Relaxed structures from a DFT study of interstitial Co at the Frank partial of interstitial type in Si (Fd-3m)

They can include metastable forms and reference structures, such as a clean host or a free molecule. Learned potentials proposed many of the starting structures, and made any amorphous part.

The defect in the dipole's cell (CoSi624, net moment 1 μB), relaxed in r2SCAN:
625
Lattice="20.0514 -20.3168 -0.0005 20.2121 20.3168 -0.0013 0 0 15.3992" pbc="T T T"
Si 25.359 -12.402 0.019
Si 18.651 -9.758 0.019
Si 14.129 -9.144 0.007
Si 20.897 -9.018 0.038
Si 14.139 -6.758 0.044
Si 25.583 6.777 0.043
Si 18.802 9.019 0.038
Si 25.59 9.174 0.004
Si 21.051 9.768 0.018
Si 14.333 12.401 0.017
Si 25.372 -10.061 0.055
Si 27.657 -9.536 0.097
Si 27.65 -7.157 0.108
Si 20.916 -6.669 0.076
Si 29.917 -6.587 0.114
Si 23.193 -5.994 0.093
Si 16.374 -5.892 0.067
Si 29.937 -4.199 0.139
Si 23.229 -3.623 0.129
Si 16.385 -3.514 0.116
Si 25.514 -2.938 0.145
Si 11.799 -2.809 0.121
Si 18.663 -2.737 0.124
Si 21.053 2.748 0.125
Si 23.338 3.522 0.116
Si 16.459 3.603 0.138
Si 23.347 5.904 0.066
Si 16.502 5.979 0.098
Si 9.781 6.555 0.129
Si 18.782 6.667 0.077
Si 12.046 7.135 0.116
Si 12.042 9.515 0.097
Si 14.324 10.056 0.055
Si 25.431 -0.524 0.245
Si 18.714 -0.365 0.188
Si 27.704 0.023 0.241
Si 20.99 0.376 0.184
Si 28.098 2.804 0.196
Si 14.171 2.893 0.166
Si 9.76 4.159 0.175
Si 14.175 0.472 0.278
Si 11.914 -0.295 0.426
Co 29.435 0.901 1.254
Si 8.293 -1.338 1.472
Si 6.005 -1.136 1.598
Si 33.689 -1.116 1.632
Si 33.702 1.145 1.615
Si 31.476 1.624 1.577
Si 35.81 -1.936 1.732
Si 5.947 1.125 1.656
Si 3.837 1.953 1.741
Si 37.803 1.984 1.737
Si 22.075 18.348 1.733
Si 19.736 -19.147 1.753
Si 17.565 -15.991 1.842
Si 6.382 -4.765 1.842
Si 8.501 -3.632 1.842
Si 22.125 16.006 1.835
Si 19.927 19.158 1.75
Si 24.119 -16.065 1.871
Si 19.76 -15.204 1.858
Si 26.445 -13.258 1.944
Si 13.124 -13.12 1.881
Si 19.757 -12.873 1.9
Si 15.3 -12.185 1.896
Si 21.991 -12.149 1.92
Si 15.292 -9.839 1.931
Si 10.813 -9.56 1.897
Si 17.517 -9.001 1.949
Si 10.857 -7.184 1.891
Si 33.319 -4.723 1.891
Si 35.615 -4.24 1.865
Si 31.273 3.878 1.913
Si 6.364 4.734 1.899
Si 33.392 4.895 1.865
Si 28.852 7.232 1.893
Si 22.202 9.027 1.945
Si 28.89 9.607 1.896
Si 24.43 9.884 1.925
Si 17.704 12.155 1.916
Si 24.433 12.243 1.887
Si 19.938 12.883 1.896
Si 26.613 13.227 1.868
Si 13.248 13.264 1.94
Si 19.931 15.215 1.852
Si 28.743 -10.45 2.027
Si 22.011 -9.815 1.96
Si 24.286 -9.194 1.983
Si 31.002 -7.508 2.03
Si 24.304 -6.833 2.016
Si 17.526 -6.643 1.989
Si 26.584 -6.223 2.038
Si 12.979 -6.024 1.973
Si 19.787 -5.878 2.005
Si 12.967 -3.59 2.036
Si 19.817 -3.515 2.045
Si 15.229 -2.734 2.049
Si 24.506 2.743 2.04
Si 19.896 3.527 2.045
Si 26.78 3.594 2.024
Si 19.927 5.891 2.005
Si 26.743 6.039 1.97
Si 13.113 6.202 2.044
Si 22.191 6.664 1.986
Si 15.393 6.825 2.019
Si 8.697 7.489 2.039
Si 15.413 9.189 1.982
Si 17.688 9.818 1.959
Si 10.959 10.432 2.025
Si 26.617 -3.819 2.072
Si 28.913 -3.245 2.126
Si 22.105 -2.791 2.06
Si 22.13 -0.414 2.117
Si 17.574 0.422 2.12
Si 17.605 2.798 2.065
Si 10.795 3.153 2.135
Si 13.075 3.796 2.081
Si 15.306 -0.34 2.175
Si 24.398 0.348 2.17
Si 10.874 0.716 2.426
Si 28.832 -0.863 2.49
Si 8.821 -0.069 3.335
Si 30.837 0.148 3.329
Si 5.026 -1.926 3.545
Si 32.504 -1.549 3.56
Si 2.87 -1.161 3.648
Si 7.147 1.594 3.576
Si 34.656 1.962 3.563
Si 20.751 -18.344 3.683
Si 36.819 -1.138 3.658
Si 2.836 1.152 3.665
Si 36.804 1.177 3.656
Si 18.908 18.356 3.677
Si 20.834 -16.002 3.778
Si 23.05 -15.267 3.799
Si 16.491 -15.216 3.782
Si 23.081 -12.954 3.842
Si 16.444 -12.893 3.818
Si 18.655 -12.093 3.832
Si 11.959 -10.209 3.827
Si 9.707 -6.533 3.806
Si 5.178 -4.215 3.757
Si 9.725 -4.144 3.79
Si 32.238 -3.849 3.809
Si 7.447 3.877 3.82
Si 29.972 4.237 3.831
Si 34.538 4.254 3.777
Si 29.987 6.61 3.827
Si 32.134 7.75 3.809
Si 27.743 10.259 3.822
Si 21.052 12.109 3.825
Si 27.784 12.622 3.799
Si 23.264 12.917 3.808
Si 16.613 12.961 3.838
Si 23.223 15.24 3.766
Si 16.637 15.276 3.793
Si 18.853 16.012 3.773
Si 25.361 -12.4 3.869
Si 25.375 -10.057 3.906
Si 18.656 -9.753 3.871
Si 27.659 -9.531 3.948
Si 14.123 -9.15 3.859
Si 20.904 -9.009 3.889
Si 14.136 -6.761 3.896
Si 20.926 -6.659 3.927
Si 23.204 -5.975 3.944
Si 16.372 -5.893 3.918
Si 23.344 5.907 3.914
Si 16.502 5.979 3.947
Si 18.782 6.667 3.926
Si 25.58 6.782 3.89
Si 18.803 9.019 3.886
Si 25.589 9.177 3.854
Si 12.043 9.516 3.947
Si 21.052 9.767 3.866
Si 14.324 10.056 3.905
Si 14.334 12.401 3.865
Si 27.656 -7.15 3.962
Si 29.925 -6.588 3.978
Si 29.94 -4.202 4.029
Si 23.247 -3.599 3.981
Si 16.384 -3.514 3.967
Si 25.534 -2.896 4.005
Si 11.798 -2.809 3.971
Si 18.663 -2.737 3.974
Si 18.714 -0.365 4.037
Si 20.991 0.376 4.034
Si 21.054 2.748 3.972
Si 27.93 2.83 3.966
Si 14.171 2.892 4.015
Si 23.34 3.525 3.959
Si 16.459 3.603 3.987
Si 9.761 4.159 4.026
Si 9.781 6.555 3.979
Si 12.046 7.135 3.966
Si 25.536 -0.473 4.112
Si 14.175 0.472 4.127
Si 11.913 -0.295 4.275
Si 27.807 0.283 4.272
Si 8.291 -1.338 5.323
Si 31.369 1.38 5.334
Si 6.002 -1.136 5.449
Si 33.711 -1.098 5.498
Si 5.945 1.125 5.507
Si 33.659 1.165 5.455
Si 19.741 -19.148 5.606
Si 35.821 -1.938 5.585
Si 3.834 1.952 5.593
Si 37.809 1.984 5.592
Si 22.074 18.347 5.582
Si 19.925 19.157 5.599
Si 24.119 -16.066 5.721
Si 17.575 -15.991 5.698
Si 19.767 -15.202 5.711
Si 13.09 -13.19 5.727
Si 15.273 -12.221 5.745
Si 10.855 -7.182 5.743
Si 6.381 -4.764 5.693
Si 33.323 -4.722 5.736
Si 35.619 -4.24 5.714
Si 8.5 -3.632 5.692
Si 31.199 3.678 5.711
Si 6.364 4.734 5.748
Si 33.32 4.802 5.703
Si 24.432 12.244 5.738
Si 19.939 12.882 5.746
Si 26.612 13.228 5.72
Si 19.932 15.214 5.702
Si 22.126 16.005 5.685
Si 26.445 -13.258 5.793
Si 19.762 -12.871 5.752
Si 21.995 -12.146 5.771
Si 15.278 -9.865 5.78
Si 22.015 -9.811 5.811
Si 10.811 -9.558 5.75
Si 24.29 -9.187 5.832
Si 17.507 -9.014 5.799
Si 17.521 -6.653 5.838
Si 12.978 -6.024 5.824
Si 26.732 6.047 5.824
Si 22.19 6.664 5.835
Si 28.838 7.242 5.758
Si 22.201 9.027 5.795
Si 15.414 9.189 5.831
Si 28.886 9.616 5.754
Si 17.689 9.818 5.808
Si 24.429 9.885 5.776
Si 17.705 12.154 5.766
Si 13.251 13.264 5.787
Si 28.744 -10.449 5.876
Si 31.006 -7.512 5.886
Si 24.31 -6.824 5.866
Si 26.59 -6.21 5.888
Si 19.784 -5.881 5.855
Si 26.625 -3.802 5.922
Si 12.967 -3.589 5.886
Si 19.815 -3.518 5.894
Si 22.104 -2.79 5.909
Si 15.228 -2.734 5.899
Si 24.488 2.745 5.896
Si 17.605 2.798 5.914
Si 19.897 3.528 5.894
Si 26.752 3.604 5.887
Si 13.077 3.795 5.931
Si 19.926 5.892 5.854
Si 13.115 6.201 5.893
Si 15.394 6.825 5.869
Si 8.698 7.489 5.889
Si 10.961 10.429 5.877
Si 28.901 -3.16 5.971
Si 22.133 -0.413 5.963
Si 15.305 -0.339 6.024
Si 24.403 0.347 6.01
Si 17.571 0.422 5.968
Si 10.796 3.152 5.985
Si 28.815 -0.718 6.273
Si 10.875 0.716 6.275
Si 8.821 -0.069 7.184
Si 30.852 0.091 7.191
Si 5.022 -1.925 7.396
Si 32.523 -1.576 7.426
Si 7.148 1.594 7.425
Si 34.639 1.947 7.407
Si 20.747 -18.345 7.539
Si 2.864 -1.161 7.5
Si 36.824 -1.14 7.513
Si 2.833 1.152 7.519
Si 36.793 1.174 7.502
Si 18.911 18.355 7.529
Si 20.837 -16.004 7.631
Si 23.053 -15.267 7.65
Si 16.473 -15.224 7.625
Si 5.176 -4.213 7.608
Si 9.724 -4.144 7.641
Si 34.517 4.238 7.617
Si 23.222 15.239 7.617
Si 16.639 15.274 7.642
Si 18.855 16.012 7.622
Si 23.082 -12.953 7.692
Si 16.437 -12.902 7.665
Si 25.362 -12.398 7.719
Si 18.649 -12.098 7.679
Si 11.958 -10.222 7.673
Si 18.652 -9.757 7.72
Si 14.119 -9.158 7.707
Si 20.901 -9.012 7.738
Si 14.135 -6.767 7.744
Si 9.705 -6.532 7.657
Si 32.245 -3.867 7.661
Si 7.447 3.877 7.669
Si 29.973 4.18 7.657
Si 29.993 6.571 7.663
Si 25.573 6.783 7.747
Si 32.128 7.731 7.654
Si 18.803 9.019 7.737
Si 25.585 9.178 7.706
Si 21.053 9.766 7.718
Si 27.739 10.262 7.678
Si 21.051 12.108 7.676
Si 14.336 12.401 7.713
Si 27.782 12.624 7.652
Si 23.264 12.916 7.66
Si 16.615 12.959 7.687
Si 25.376 -10.056 7.755
Si 27.661 -9.529 7.796
Si 27.656 -7.148 7.809
Si 20.924 -6.661 7.775
Si 29.92 -6.569 7.818
Si 23.202 -5.976 7.793
Si 16.369 -5.897 7.767
Si 23.244 -3.599 7.831
Si 16.382 -3.517 7.816
Si 11.798 -2.809 7.821
Si 18.66 -2.739 7.823
Si 21.048 2.748 7.824
Si 27.908 2.824 7.828
Si 23.329 3.527 7.815
Si 16.462 3.603 7.838
Si 23.339 5.908 7.767
Si 16.503 5.979 7.797
Si 9.782 6.554 7.828
Si 18.784 6.667 7.777
Si 12.048 7.131 7.815
Si 12.045 9.509 7.795
Si 14.325 10.056 7.753
Si 29.936 -4.171 7.856
Si 25.529 -2.892 7.853
Si 18.71 -0.366 7.884
Si 20.985 0.375 7.878
Si 14.174 2.892 7.865
Si 9.761 4.158 7.875
Si 25.521 -0.469 7.964
Si 14.175 0.472 7.977
Si 11.914 -0.295 8.125
Si 27.781 0.301 8.111
Si 8.292 -1.337 9.171
Si 31.373 1.36 9.186
Si 6.004 -1.136 9.297
Si 33.661 1.154 9.312
Si 35.826 -1.941 9.442
Si 33.716 -1.109 9.363
Si 5.947 1.125 9.356
Si 3.837 1.952 9.442
Si 37.788 1.978 9.446
Si 22.068 18.348 9.436
Si 19.725 -19.149 9.458
Si 17.564 -15.995 9.542
Si 6.38 -4.762 9.543
Si 8.499 -3.63 9.542
Si 33.313 4.792 9.549
Si 22.125 16.006 9.536
Si 19.917 19.157 9.456
Si 24.121 -16.066 9.571
Si 19.759 -15.206 9.558
Si 26.445 -13.259 9.642
Si 13.086 -13.199 9.574
Si 19.757 -12.874 9.6
Si 15.269 -12.226 9.592
Si 21.991 -12.149 9.619
Si 15.276 -9.869 9.628
Si 10.811 -9.567 9.596
Si 17.504 -9.017 9.647
Si 10.855 -7.188 9.59
Si 33.327 -4.731 9.589
Si 35.621 -4.244 9.565
Si 31.197 3.659 9.555
Si 6.365 4.733 9.598
Si 28.847 7.217 9.599
Si 22.202 9.026 9.648
Si 28.889 9.597 9.597
Si 24.43 9.881 9.631
Si 17.704 12.155 9.617
Si 24.432 12.241 9.59
Si 19.938 12.882 9.597
Si 26.61 13.231 9.57
Si 13.252 13.258 9.638
Si 19.931 15.214 9.553
Si 28.743 -10.452 9.724
Si 22.012 -9.814 9.659
Si 24.287 -9.191 9.681
Si 31.006 -7.517 9.72
Si 24.307 -6.828 9.713
Si 17.518 -6.656 9.687
Si 26.587 -6.215 9.735
Si 12.977 -6.027 9.672
Si 19.78 -5.885 9.703
Si 12.967 -3.592 9.735
Si 19.81 -3.521 9.743
Si 15.228 -2.735 9.748
Si 24.48 2.742 9.75
Si 26.741 3.601 9.747
Si 19.927 5.891 9.707
Si 26.73 6.041 9.677
Si 13.115 6.201 9.744
Si 22.192 6.662 9.692
Si 15.394 6.825 9.718
Si 8.698 7.487 9.738
Si 15.413 9.19 9.681
Si 17.688 9.818 9.659
Si 10.96 10.426 9.719
Si 26.622 -3.808 9.764
Si 28.901 -3.167 9.809
Si 22.096 -2.794 9.756
Si 22.115 -0.417 9.809
Si 17.57 0.422 9.817
Si 17.608 2.798 9.767
Si 10.796 3.153 9.835
Si 19.901 3.527 9.751
Si 13.076 3.795 9.781
Si 15.304 -0.34 9.873
Si 24.376 0.344 9.853
Si 28.818 -0.723 10.08
Si 10.876 0.716 10.125
Si 8.822 -0.069 11.034
Si 30.836 0.095 11.052
Si 5.025 -1.925 11.245
Si 32.506 -1.576 11.281
Si 2.869 -1.16 11.348
Si 7.149 1.594 11.275
Si 34.611 1.941 11.276
Si 20.747 -18.345 11.383
Si 36.808 -1.142 11.378
Si 2.834 1.152 11.365
Si 36.771 1.172 11.362
Si 18.9 18.356 11.388
Si 20.833 -16.004 11.477
Si 23.049 -15.269 11.498
Si 16.471 -15.226 11.471
Si 23.079 -12.956 11.541
Si 16.435 -12.904 11.512
Si 18.647 -12.1 11.528
Si 11.959 -10.223 11.521
Si 9.706 -6.533 11.504
Si 5.176 -4.213 11.458
Si 9.725 -4.144 11.489
Si 32.244 -3.872 11.509
Si 7.448 3.877 11.52
Si 29.98 4.167 11.507
Si 34.515 4.236 11.463
Si 29.998 6.562 11.512
Si 32.129 7.73 11.502
Si 27.742 10.258 11.52
Si 21.051 12.109 11.526
Si 27.784 12.621 11.497
Si 23.263 12.918 11.509
Si 16.613 12.96 11.539
Si 23.222 15.24 11.466
Si 16.637 15.275 11.495
Si 18.853 16.012 11.474
Si 25.359 -12.403 11.567
Si 25.372 -10.062 11.603
Si 18.65 -9.76 11.568
Si 27.657 -9.537 11.644
Si 14.119 -9.159 11.556
Si 20.898 -9.016 11.586
Si 14.134 -6.768 11.593
Si 20.918 -6.666 11.624
Si 23.196 -5.984 11.641
Si 16.369 -5.897 11.616
Si 23.348 5.904 11.622
Si 16.502 5.979 11.647
Si 18.782 6.667 11.628
Si 25.586 6.77 11.61
Si 18.802 9.019 11.588
Si 25.591 9.169 11.56
Si 12.043 9.514 11.644
Si 21.051 9.767 11.568
Si 14.324 10.055 11.604
Si 14.334 12.4 11.566
Si 27.651 -7.159 11.654
Si 29.921 -6.6 11.653
Si 29.94 -4.218 11.675
Si 23.234 -3.609 11.677
Si 16.382 -3.518 11.665
Si 25.518 -2.91 11.695
Si 11.798 -2.809 11.67
Si 18.659 -2.739 11.673
Si 18.706 -0.367 11.734
Si 20.978 0.375 11.728
Si 21.059 2.747 11.683
Si 27.914 2.806 11.678
Si 14.172 2.892 11.715
Si 23.35 3.522 11.683
Si 16.459 3.603 11.687
Si 9.761 4.159 11.725
Si 9.781 6.554 11.678
Si 12.046 7.134 11.664
Si 25.49 -0.489 11.793
Si 14.176 0.472 11.827
Si 27.737 0.268 11.895
Si 11.914 -0.295 11.975
Si 8.293 -1.338 13.021
Si 6.004 -1.136 13.147
Si 31.309 1.34 13.091
Si 33.671 -1.105 13.234
Si 5.947 1.125 13.205
Si 33.608 1.158 13.179
Si 19.733 -19.148 13.304
Si 35.791 -1.934 13.303
Si 3.836 1.953 13.29
Si 37.798 1.982 13.287
Si 22.076 18.348 13.283
Si 19.927 19.157 13.301
Si 24.119 -16.066 13.42
Si 17.565 -15.993 13.39
Si 19.759 -15.206 13.406
Si 13.091 -13.192 13.422
Si 19.755 -12.876 13.448
Si 15.273 -12.222 13.44
Si 10.812 -9.56 13.443
Si 10.856 -7.184 13.438
Si 6.382 -4.764 13.392
Si 33.323 -4.729 13.441
Si 35.616 -4.241 13.416
Si 8.501 -3.632 13.391
Si 31.207 3.659 13.411
Si 6.364 4.734 13.448
Si 33.317 4.799 13.393
Si 28.854 7.227 13.444
Si 28.89 9.604 13.442
Si 24.432 12.243 13.438
Si 19.938 12.883 13.447
Si 26.613 13.227 13.418
Si 19.93 15.215 13.403
Si 22.125 16.006 13.385
Si 26.444 -13.259 13.492
Si 21.989 -12.153 13.468
Si 15.278 -9.866 13.477
Si 22.006 -9.82 13.508
Si 24.28 -9.202 13.53
Si 17.505 -9.016 13.496
Si 17.519 -6.655 13.536
Si 12.979 -6.024 13.521
Si 26.755 6.015 13.537
Si 22.191 6.664 13.539
Si 22.202 9.027 13.497
Si 15.412 9.19 13.532
Si 17.688 9.818 13.509
Si 24.43 9.885 13.477
Si 17.704 12.154 13.467
Si 13.248 13.26 13.49
Si 28.742 -10.451 13.574
Si 31.002 -7.513 13.575
Si 24.294 -6.844 13.562
Si 26.572 -6.241 13.583
Si 19.78 -5.886 13.553
Si 26.599 -3.844 13.604
Si 12.967 -3.59 13.585
Si 19.811 -3.522 13.593
Si 28.886 -3.266 13.613
Si 22.097 -2.797 13.607
Si 15.229 -2.734 13.598
Si 24.525 2.734 13.617
Si 17.605 2.798 13.615
Si 19.896 3.527 13.598
Si 13.076 3.796 13.63
Si 19.927 5.891 13.556
Si 13.114 6.202 13.594
Si 15.393 6.825 13.569
Si 8.697 7.488 13.588
Si 10.958 10.429 13.572
Si 22.109 -0.419 13.657
Si 15.306 -0.34 13.725
Si 24.369 0.337 13.691
Si 17.573 0.422 13.67
Si 10.796 3.153 13.685
Si 26.826 3.559 13.651
Si 28.769 -0.872 13.771
Si 10.876 0.716 13.975
Si 8.822 -0.069 14.883
Si 30.646 0.041 14.914
Si 5.026 -1.926 15.094
Si 32.421 -1.55 15.136
Si 7.149 1.594 15.125
Si 34.635 1.961 15.099
Si 20.75 -18.344 15.232
Si 2.87 -1.16 15.198
Si 36.823 -1.138 15.213
Si 2.836 1.153 15.215
Si 36.789 1.177 15.202
Si 18.911 18.356 15.229
Si 20.832 -16.003 15.327
Si 23.049 -15.268 15.348
Si 16.477 -15.219 15.32
Si 5.178 -4.214 15.307
Si 9.725 -4.145 15.339
Si 34.518 4.253 15.312
Si 27.785 12.62 15.347
Si 23.223 15.24 15.316
Si 16.635 15.276 15.344
Si 18.852 16.013 15.323
Si 23.079 -12.955 15.391
Si 16.438 -12.897 15.362
Si 18.65 -12.098 15.377
Si 11.969 -10.198 15.37
Si 9.708 -6.534 15.354
Si 32.24 -3.86 15.359
Si 7.447 3.878 15.369
Si 30.046 4.259 15.37
Si 30.029 6.623 15.357
Si 32.153 7.767 15.352
Si 27.744 10.256 15.369
Si 21.051 12.109 15.375
Si 23.264 12.918 15.358
Si 16.612 12.961 15.388
